Relaxed surfaces of FeCo4Ga3 (P4/mmm)

Miller indices refer to the conventional cell with roughly a = 2.9 Å, c = 11.5 Å. A slab's termination, or an adsorbate's site, needn't be the most stable one. Unless it was free, the lattice is the bulk crystal's, which may come from another functional.

A (110) slab (48 Co, 12 Fe and 36 Ga atoms), relaxed in r2SCAN:
96
Lattice="4.0817 0 0 0 22.3524 0 0 0 24.3442" pbc="T T F"
Ga 0 2.762 6.902
Ga 0 8.414 6.902
Ga 0 13.938 6.902
Ga 0 19.59 6.902
Ga 0 5.588 6.99
Ga 0 16.764 6.99
Co 2.041 1.381 7.13
Co 2.041 4.176 7.087
Co 2.041 7 7.087
Co 2.041 9.795 7.13
Co 2.041 12.558 7.13
Co 2.041 15.352 7.087
Co 2.041 18.176 7.087
Co 2.041 20.971 7.13
Fe 0 0 7.151
Fe 0 11.176 7.151
Fe 2.041 0 9.104
Co 0 1.357 9.121
Ga 2.041 2.8 9.111
Ga 2.041 5.588 9.093
Ga 2.041 8.376 9.111
Co 0 9.819 9.121
Fe 2.041 11.176 9.104
Co 0 12.533 9.121
Ga 2.041 13.976 9.111
Ga 2.041 16.764 9.093
Ga 2.041 19.552 9.111
Co 0 20.995 9.121
Co 0 4.179 9.15
Co 0 6.997 9.15
Co 0 15.355 9.15
Co 0 18.174 9.15
Ga 0 5.588 11.147
Ga 0 16.764 11.147
Fe 0 0 11.152
Co 2.041 1.358 11.151
Ga 0 2.776 11.16
Co 2.041 4.195 11.165
Co 2.041 6.982 11.165
Ga 0 8.4 11.16
Co 2.041 9.818 11.151
Fe 0 11.176 11.152
Co 2.041 12.534 11.151
Ga 0 13.952 11.16
Co 2.041 15.371 11.165
Co 2.041 18.158 11.165
Ga 0 19.576 11.16
Co 2.041 20.995 11.151
Fe 2.041 0 13.192
Co 0 1.358 13.193
Ga 2.041 2.776 13.184
Co 0 4.195 13.18
Ga 2.041 5.588 13.198
Co 0 6.982 13.18
Ga 2.041 8.4 13.184
Co 0 9.818 13.193
Fe 2.041 11.176 13.192
Co 0 12.534 13.193
Ga 2.041 13.952 13.184
Co 0 15.371 13.18
Ga 2.041 16.764 13.198
Co 0 18.158 13.18
Ga 2.041 19.576 13.184
Co 0 20.995 13.193
Fe 0 0 15.241
Co 2.041 1.357 15.224
Ga 0 2.8 15.233
Co 2.041 4.179 15.194
Co 2.041 6.997 15.194
Ga 0 8.376 15.233
Co 2.041 9.819 15.224
Fe 0 11.176 15.241
Co 2.041 12.533 15.224
Ga 0 13.976 15.233
Co 2.041 15.355 15.194
Co 2.041 18.174 15.194
Ga 0 19.552 15.233
Co 2.041 20.995 15.224
Ga 0 5.588 15.251
Ga 0 16.764 15.251
Fe 2.041 0 17.193
Co 0 1.381 17.214
Co 0 9.795 17.214
Fe 2.041 11.176 17.193
Co 0 12.558 17.214
Co 0 20.971 17.214
Co 0 4.176 17.257
Co 0 7 17.257
Co 0 15.352 17.257
Co 0 18.176 17.257
Ga 2.041 2.762 17.443
Ga 2.041 5.588 17.355
Ga 2.041 8.414 17.443
Ga 2.041 13.938 17.443
Ga 2.041 16.764 17.355
Ga 2.041 19.59 17.443

A (104) slab (48 Co, 12 Fe and 36 Ga atoms), relaxed in r2SCAN:
96
Lattice="2.8862 0 0 0 32.1366 0 0 0 24.2379" pbc="T T F"
Ga 0 2.12 6.978
Ga 0 10.171 6.979
Ga 0 14.155 6.999
Ga 0 18.188 6.978
Ga 0 26.239 6.979
Ga 0 30.223 6.999
Co 1.443 0.098 7.15
Co 1.443 4.166 7.139
Fe 0 6.169 7.12
Co 1.443 8.132 7.111
Co 1.443 16.166 7.15
Co 1.443 20.234 7.139
Fe 0 22.238 7.12
Co 1.443 24.2 7.111
Co 1.443 12.159 7.15
Co 1.443 28.227 7.15
Ga 0 0.103 9.131
Co 1.443 2.138 9.139
Fe 0 4.109 9.066
Co 1.443 6.104 9.064
Ga 0 8.167 9.08
Ga 0 12.168 9.12
Ga 0 16.171 9.131
Co 1.443 18.206 9.139
Fe 0 20.177 9.066
Co 1.443 22.173 9.064
Ga 0 24.235 9.08
Ga 0 28.236 9.12
Co 1.443 10.178 9.15
Co 1.443 14.174 9.165
Co 1.443 26.246 9.15
Co 1.443 30.242 9.165
Fe 0 2.068 11.103
Co 1.443 4.048 11.064
Ga 0 6.071 11.084
Co 1.443 8.087 11.101
Ga 0 10.101 11.131
Co 1.443 12.108 11.143
Fe 0 18.137 11.103
Co 1.443 20.117 11.064
Ga 0 22.139 11.084
Co 1.443 24.155 11.101
Ga 0 26.169 11.131
Co 1.443 28.176 11.143
Co 1.443 0.087 11.158
Ga 0 14.123 11.156
Co 1.443 16.155 11.158
Ga 0 30.191 11.156
Fe 0 0.005 13.135
Co 1.443 1.987 13.08
Ga 0 4.019 13.082
Co 1.443 6.034 13.095
Ga 0 8.041 13.107
Co 1.443 10.055 13.137
Fe 0 16.074 13.135
Co 1.443 18.055 13.08
Ga 0 20.088 13.082
Co 1.443 22.102 13.095
Ga 0 24.11 13.107
Co 1.443 26.123 13.137
Ga 0 12.071 13.154
Co 1.443 14.094 13.174
Ga 0 28.139 13.154
Co 1.443 30.162 13.174
Ga 0 1.971 15.107
Co 1.443 3.968 15.072
Ga 0 5.974 15.118
Co 1.443 7.964 15.088
Co 1.443 16.004 15.099
Ga 0 18.039 15.107
Co 1.443 20.036 15.072
Ga 0 22.042 15.118
Co 1.443 24.032 15.088
Co 1.443 32.072 15.099
Ga 0 9.975 15.158
Co 1.443 12.038 15.174
Fe 0 14.033 15.172
Ga 0 26.043 15.158
Co 1.443 28.106 15.174
Fe 0 30.102 15.172
Co 1.443 1.975 17.088
Co 1.443 5.983 17.088
Co 1.443 10.01 17.127
Fe 0 11.972 17.118
Co 1.443 13.976 17.098
Co 1.443 18.044 17.088
Co 1.443 22.051 17.088
Co 1.443 26.079 17.127
Fe 0 28.041 17.118
Co 1.443 30.044 17.098
Ga 0 3.987 17.239
Ga 0 20.055 17.239
Ga 0 7.971 17.259
Ga 0 16.022 17.26
Ga 0 24.039 17.259
Ga 0 32.091 17.26

A (103) slab (40 Co, 10 Fe and 30 Ga atoms), relaxed in r2SCAN:
80
Lattice="2.8862 0 0 0 28.2757 0 0 0 25.5479" pbc="T T F"
Fe 0 8.603 7.143
Co 1.443 6.767 7.441
Ga 0 4.719 7.541
Ga 0 18.918 7.593
Co 1.443 21.06 7.561
Co 1.443 2.748 7.967
Co 1.443 16.959 8.02
Ga 0 0.75 8.097
Ga 0 14.967 8.111
Co 1.443 13.031 8.532
Co 1.443 27.087 8.536
Ga 0 11.055 8.615
Ga 0 25.114 8.652
Co 1.443 23.064 8.929
Co 1.443 9.031 8.986
Fe 0 7.007 9.363
Fe 0 21.16 9.438
Co 1.443 5.07 9.675
Co 1.443 19.233 9.718
Ga 0 3.049 9.92
Ga 0 17.215 9.97
Co 1.443 1.074 10.232
Co 1.443 15.245 10.266
Ga 0 13.252 10.497
Ga 0 27.364 10.497
Co 1.443 11.261 10.77
Co 1.443 25.393 10.794
Ga 0 9.284 11.018
Ga 0 23.413 10.978
Co 1.443 7.264 11.308
Co 1.443 21.407 11.37
Fe 0 5.293 11.617
Fe 0 19.437 11.671
Co 1.443 3.337 11.921
Co 1.443 17.485 11.975
Ga 0 1.315 12.196
Ga 0 15.464 12.24
Co 1.443 13.468 12.508
Co 1.443 27.609 12.522
Ga 0 11.485 12.775
Ga 0 25.623 12.773
Co 1.443 9.502 13.041
Co 1.443 23.636 13.024
Ga 0 7.506 13.309
Ga 0 21.655 13.351
Co 1.443 5.485 13.573
Co 1.443 19.633 13.626
Fe 0 3.532 13.876
Fe 0 17.677 13.931
Co 1.443 1.563 14.177
Co 1.443 15.706 14.241
Ga 0 13.686 14.532
Ga 0 27.833 14.568
Co 1.443 11.709 14.78
Co 1.443 25.852 14.753
Ga 0 23.882 15.049
Ga 0 9.718 15.053
Co 1.443 7.725 15.283
Co 1.443 21.896 15.315
Ga 0 5.755 15.578
Ga 0 19.921 15.627
Co 1.443 3.736 15.829
Co 1.443 17.901 15.873
Fe 0 1.809 16.109
Fe 0 15.964 16.186
Co 1.443 13.939 16.564
Co 1.443 28.181 16.617
Ga 0 11.916 16.935
Ga 0 26.131 16.894
Co 1.443 9.939 17.018
Co 1.443 24.158 17.01
Ga 0 8.002 17.438
Ga 0 22.22 17.45
Co 1.443 6.011 17.528
Co 1.443 20.222 17.579
Co 1.443 1.909 17.986
Ga 0 4.051 17.954
Ga 0 18.252 18.007
Co 1.443 16.204 18.108
Fe 0 14.368 18.406

A (001) slab (16 Co, 4 Fe and 12 Ga atoms), relaxed in r2SCAN:
32
Lattice="4.0817 0 0 0 4.0817 0 0 0 36.4924" pbc="T T F"
Ga 0 0 7.266
Co 2.041 0 8.529
Co 0 2.041 8.529
Ga 2.041 2.041 9.766
Ga 0 0 9.921
Co 2.041 0 11.308
Co 0 2.041 11.308
Fe 2.041 2.041 12.646
Fe 0 0 12.66
Co 2.041 0 14.015
Co 0 2.041 14.015
Ga 0 0 15.44
Ga 2.041 2.041 15.438
Co 2.041 0 16.846
Co 0 2.041 16.846
Ga 0 0 18.246
Ga 2.041 2.041 18.246
Co 2.041 0 19.646
Co 0 2.041 19.646
Ga 0 0 21.054
Ga 2.041 2.041 21.052
Co 2.041 0 22.477
Co 0 2.041 22.477
Fe 0 0 23.846
Fe 2.041 2.041 23.833
Co 2.041 0 25.184
Co 0 2.041 25.184
Ga 2.041 2.041 26.571
Ga 0 0 26.726
Co 2.041 0 27.963
Co 0 2.041 27.963
Ga 2.041 2.041 29.227
